Relaxed surfaces of Co10As3 (P63/mmc)

Miller indices refer to the conventional cell with roughly a = 9.8 Å, c = 4.0 Å. A slab's termination, or an adsorbate's site, needn't be the most stable one. Unless it was free, the lattice is the bulk crystal's, which may come from another functional.

A (10-10) slab (12 As and 40 Co atoms, net moment 71.1 μB), relaxed in r2SCAN:
52
Lattice="4.0469 0 0 0 10.0697 0 0 0 29.9535" pbc="T T F"
Co 1.012 3.868 7.165
Co 1.012 6.202 7.165
As 3.035 2.625 7.609
As 3.035 7.445 7.609
Co 3.035 5.035 7.768
As 1.012 0 9.224
Co 1.012 2.54 9.205
Co 1.012 5.035 9.242
Co 1.012 7.53 9.205
Co 3.035 1.264 9.894
Co 3.035 3.759 9.876
Co 3.035 6.311 9.876
Co 3.035 8.805 9.894
Co 1.012 1.235 11.34
Co 1.012 3.763 11.341
Co 1.012 6.306 11.341
Co 1.012 8.834 11.34
As 3.035 5.035 11.932
Co 3.035 2.459 12.048
Co 3.035 7.611 12.048
Co 3.035 0 12.076
Co 1.012 0 13.522
As 1.012 2.439 13.479
As 1.012 7.631 13.479
Co 3.035 1.228 14.22
Co 3.035 8.841 14.22
Co 1.012 1.228 15.734
Co 1.012 8.841 15.734
Co 3.035 0 16.432
As 3.035 2.439 16.475
As 3.035 7.631 16.475
Co 1.012 0 17.878
Co 1.012 2.459 17.905
Co 1.012 7.611 17.905
As 1.012 5.035 18.021
Co 3.035 1.235 18.614
Co 3.035 3.763 18.613
Co 3.035 6.306 18.613
Co 3.035 8.834 18.614
Co 1.012 1.264 20.06
Co 1.012 3.759 20.078
Co 1.012 6.311 20.078
Co 1.012 8.805 20.06
As 3.035 0 20.73
Co 3.035 2.54 20.748
Co 3.035 5.035 20.712
Co 3.035 7.53 20.748
Co 1.012 5.035 22.186
As 1.012 2.625 22.345
As 1.012 7.445 22.345
Co 3.035 3.868 22.789
Co 3.035 6.202 22.789

A (21-31) slab (24 As and 80 Co atoms, net moment 146 μB), relaxed in r2SCAN:
104
Lattice="10.8525 0 0 -1.6535 12.8131 0 0 0 26.2557" pbc="T T F"
As -1.276 11.426 7.055
As 9.526 1.827 7.83
Co 7.273 12.187 7.796
Co -0.203 9.744 8.343
Co 6.575 0.02 8.44
Co 7.318 2.355 8.503
Co 0.58 12.031 8.541
Co 8.433 10.43 8.923
Co 4.25 0.614 8.977
As 5.107 3.021 9.013
Co 9.158 3.931 8.979
Co 9.163 12.773 9.126
Co 9.956 6.341 9.193
As 0.982 7.981 9.38
As 1.917 1.411 9.515
Co 6.956 4.533 9.569
Co 6.082 11.143 9.556
Co 8.473 0.634 9.744
Co 1.765 10.312 9.719
Co 7.798 6.932 9.751
Co 9.544 8.554 10.095
Co 3.728 11.75 10.149
Co 10.389 2.13 10.171
Co 6.144 1.292 10.395
As 0.267 4.484 10.373
Co -0.54 10.951 10.427
As 7.22 9.211 10.584
Co 1.366 12.435 10.839
Co 8.095 2.832 10.887
Co 3.824 1.966 11.003
Co 8.829 5.173 11.027
Co 8.018 11.6 11.012
Co 0.731 0.325 11.445
Co 5.754 3.471 11.438
Co -0.12 6.75 11.457
Co 1.493 2.647 11.635
As 6.525 5.829 11.617
Co 0.592 9.104 11.597
As 5.647 12.333 11.653
As 2.548 10.606 12.013
Co 9.246 1.016 12.056
As 3.391 4.13 12.129
Co 8.44 7.416 12.1
Co 9.119 9.75 12.242
Co 4.948 0.172 12.316
Co 10.013 3.383 12.288
Co 6.918 1.72 12.718
Co 1.02 4.892 12.712
Co 0.229 11.277 12.711
Co 2.633 0.846 12.928
Co 7.667 4.084 12.919
As 1.735 7.279 12.953
Co 4.551 2.361 13.337
Co 9.585 5.599 13.328
As 8.828 11.978 13.303
Co 0.345 1.553 13.543
Co 5.3 4.725 13.538
Co -0.517 7.981 13.545
Co 7.27 6.273 13.939
Co 2.205 3.062 13.967
Co 1.445 9.507 14.014
As 8.826 2.315 14.127
Co 2.971 5.429 14.2
As 8.015 8.652 14.243
Co 2.124 11.842 14.155
As 5.692 0.615 14.639
Co -0.128 3.798 14.621
As 4.917 6.925 14.602
Co -0.881 10.153 14.659
Co 6.463 2.974 14.818
Co 0.633 6.12 14.81
Co -0.169 12.508 14.799
Co 3.388 1.271 15.229
Co 2.545 7.658 15.244
Co 8.393 4.479 15.253
Co 4.123 3.613 15.369
Co 9.197 6.823 15.417
As 3.343 10.047 15.672
Co 0.251 8.307 15.829
As 1.098 1.961 15.883
Co 6.073 5.153 15.861
Co 1.828 4.314 16.084
Co 6.835 7.507 16.107
Co 1.02 10.704 16.16
Co 3.744 5.81 16.511
Co 8.799 8.946 16.537
Co 2.766 12.326 16.505
Co 5.261 1.912 16.686
As -0.552 5.034 16.741
Co 4.481 8.114 16.7
As -1.271 11.277 16.876
Co 2.261 0.104 17.063
Co 1.4 6.485 17.13
As 7.111 3.424 17.243
Co 3.059 2.513 17.277
Co 7.967 5.831 17.279
Co 2.131 8.827 17.333
Co -0.869 7.227 17.715
Co 4.899 4.09 17.753
Co 5.642 6.424 17.815
Co -0.086 9.514 17.912
As 2.692 4.618 18.425
Co 3.291 7.071 18.46
As 0.988 7.831 19.201

A (0001) slab (18 As and 60 Co atoms, net moment 107.3 μB), relaxed in r2SCAN:
78
Lattice="10.0697 0 0 -5.0348 8.7206 0 0 0 24.1373" pbc="T T F"
As 0 3.056 6.873
As -2.388 7.192 6.873
As 2.388 7.192 6.873
Co 3.852 0.693 7.092
Co 6.218 0.693 7.092
Co 5.035 2.907 7.135
Co 2.526 2.99 7.092
Co 7.544 2.99 7.092
Co 3.709 5.038 7.092
Co 6.361 5.038 7.092
Co -1.226 5.106 7.057
Co 1.226 5.106 7.057
Co 0 7.229 7.057
As 2.581 1.49 8.974
Co 5.035 1.463 9.048
As 7.488 1.49 8.974
Co 3.784 3.629 9.048
Co 6.285 3.629 9.048
Co -1.23 3.682 9.023
Co 1.23 3.682 9.023
As 5.035 5.74 8.974
Co -2.461 5.814 9.023
Co 2.461 5.814 9.023
Co -1.231 7.945 9.023
Co 1.231 7.945 9.023
Co 0 5.814 9.147
Co 3.788 0.734 11.016
Co 6.282 0.734 11.016
Co 2.53 2.913 11.016
Co 7.54 2.913 11.016
Co 3.777 5.073 11.016
Co 6.293 5.073 11.016
Co 5.035 2.907 11.052
As 0 3 11.077
Co -1.263 5.085 11.093
Co 1.263 5.085 11.093
As -2.437 7.22 11.077
As 2.437 7.22 11.077
Co 0 7.272 11.093
Co 5.035 1.449 13.045
Co 3.772 3.636 13.045
Co 6.298 3.636 13.045
As 2.598 1.5 13.061
As 7.471 1.5 13.061
Co -1.258 3.647 13.121
Co 1.258 3.647 13.121
As 5.035 5.72 13.061
Co -2.505 5.808 13.121
Co 0 5.814 13.085
Co 2.505 5.808 13.121
Co -1.247 7.986 13.121
Co 1.247 7.986 13.121
Co 5.035 2.907 14.99
Co 3.804 0.776 15.114
Co 6.266 0.776 15.114
Co 2.574 2.907 15.114
Co 7.496 2.907 15.114
Co 3.804 5.038 15.114
Co 6.265 5.038 15.114
Co -1.251 5.092 15.089
Co 1.251 5.092 15.089
Co 0 7.258 15.089
As 0 2.981 15.163
As -2.453 7.23 15.163
As 2.453 7.23 15.163
Co -1.326 3.682 17.045
Co 1.326 3.682 17.045
Co -2.509 5.731 17.045
Co 2.509 5.731 17.045
Co 0 5.814 17.003
Co -1.183 8.028 17.045
Co 1.183 8.028 17.045
Co 5.035 1.491 17.081
Co 3.809 3.615 17.081
Co 6.261 3.615 17.081
As 2.647 1.528 17.265
As 7.423 1.528 17.265
As 5.035 5.664 17.265

A (10-11) slab (18 As and 60 Co atoms, net moment 106.8 μB), relaxed in r2SCAN:
78
Lattice="10.0697 0 0 5.0348 9.6139 0 0 0 25.6375" pbc="T T F"
As 7.707 9.415 7.052
As 12.433 9.415 7.052
Co 10.07 9.409 7.177
Co 6.358 7.541 8.036
Co 8.832 7.523 8.03
Co 11.308 7.523 8.03
Co 13.781 7.541 8.036
Co 3.837 1.385 8.577
Co 6.232 1.385 8.577
As 10.07 5.602 8.743
Co 7.487 5.664 8.911
Co 12.652 5.664 8.911
Co 5.035 5.643 8.967
As 5.035 8.963 9.464
Co 7.616 9.024 9.493
Co 12.523 9.024 9.493
Co 10.07 9.054 9.586
Co 3.871 3.638 9.69
Co 6.199 3.638 9.69
Co 3.785 7.077 10.423
Co 6.285 7.077 10.423
Co 8.842 7.08 10.402
Co 11.298 7.08 10.402
As 2.595 1.643 10.62
As 7.475 1.643 10.62
Co 5.035 1.614 10.701
Co 5.035 5.103 11.333
As 7.49 5.123 11.295
As 12.65 5.123 11.295
Co 6.302 9.261 11.561
Co 8.805 9.288 11.637
Co 11.334 9.288 11.637
Co 13.837 9.261 11.561
Co 3.784 3.13 12.187
Co 6.286 3.13 12.187
Co 5.035 7.316 12.515
Co 7.532 7.317 12.522
Co 12.608 7.317 12.522
As 10.07 7.421 12.524
As 10.07 1.097 13.113
Co 2.538 1.201 13.116
Co 5.035 1.201 13.122
Co 7.532 1.201 13.116
Co 3.784 5.388 13.45
Co 6.286 5.388 13.45
Co 6.299 8.844 14.001
Co 13.84 8.844 14.001
Co 8.802 8.871 14.076
Co 11.337 8.871 14.076
As 2.58 3.394 14.342
Co 5.035 3.415 14.305
As 7.49 3.394 14.342
Co 5.035 6.904 14.937
As 7.475 6.874 15.018
As 12.665 6.874 15.018
Co 1.228 1.438 15.236
Co 3.785 1.44 15.214
Co 6.285 1.44 15.214
Co 8.842 1.438 15.236
Co 3.871 4.88 15.948
Co 6.199 4.88 15.948
Co 5.035 9.078 16.051
Co 7.488 9.108 16.145
Co 12.651 9.108 16.145
As 10.07 9.169 16.174
Co 2.582 2.853 16.726
Co 5.035 2.875 16.67
Co 7.487 2.853 16.726
As 10.07 2.916 16.895
Co 3.837 7.132 17.061
Co 6.232 7.132 17.061
Co 1.238 0.995 17.607
Co 3.711 0.977 17.602
Co 6.358 0.977 17.602
Co 8.832 0.995 17.607
Co 5.035 8.723 18.46
As 7.398 8.717 18.585
As 12.741 8.717 18.585
